Relaxed structures from a DFT study of a free-standing 0.67 nm thick (111) film of Ir (Fm-3m); 3 atomic layers, with 7.8 F atoms/nm² adsorbed in an ordered layer on the top face

They can include metastable forms, forms that only their symmetry keeps from distorting, and reference structures, such as a clean host or a free molecule. Many lattices were held, and may come from another functional.

A film (1 F and 6 Ir atoms), relaxed in PBEsol:
7
Lattice="4.0861 2.3591 0 -1.362 2.3591 0 0 0 19.4" pbc="T T F"
Ir -0.062 1.476 7.502
Ir 1.277 3.81 7.474
Ir 2.65 3.027 9.594
Ir -0.068 2.999 9.699
Ir 1.314 2.217 11.775
Ir 2.628 4.639 11.775
F 2.622 2.131 13.48

A film (1 F and 6 Ir atoms), relaxed in PBEsol:
7
Lattice="4.0861 2.3591 0 -1.362 2.3591 0 0 0 19.4" pbc="T T F"
Ir 0.042 1.677 7.495
Ir 2.788 1.69 7.475
Ir 1.421 0.9 9.627
Ir 2.789 3.263 9.659
Ir 0.069 0.119 11.802
Ir 1.433 2.48 11.752
F 0.115 0.146 13.725

A film (1 F and 6 Ir atoms), relaxed in r2SCAN:
7
Lattice="4.0861 2.3591 0 -1.362 2.3591 0 0 0 19.4" pbc="T T F"
Ir 0.042 1.677 7.476
Ir 2.789 1.69 7.461
Ir 1.419 0.899 9.623
Ir 2.789 3.263 9.659
Ir 0.069 0.119 11.812
Ir 1.433 2.48 11.763
F 0.117 0.147 13.742

A film (1 F and 6 Ir atoms), relaxed in r2SCAN:
7
Lattice="4.0861 2.3591 0 -1.362 2.3591 0 0 0 19.4" pbc="T T F"
Ir 0.064 1.544 7.428
Ir 1.458 3.904 7.467
Ir 0.063 3.118 9.562
Ir 2.767 3.14 9.685
Ir 1.449 2.285 11.763
Ir -1.305 2.37 11.768
F 0.645 1.184 13.482
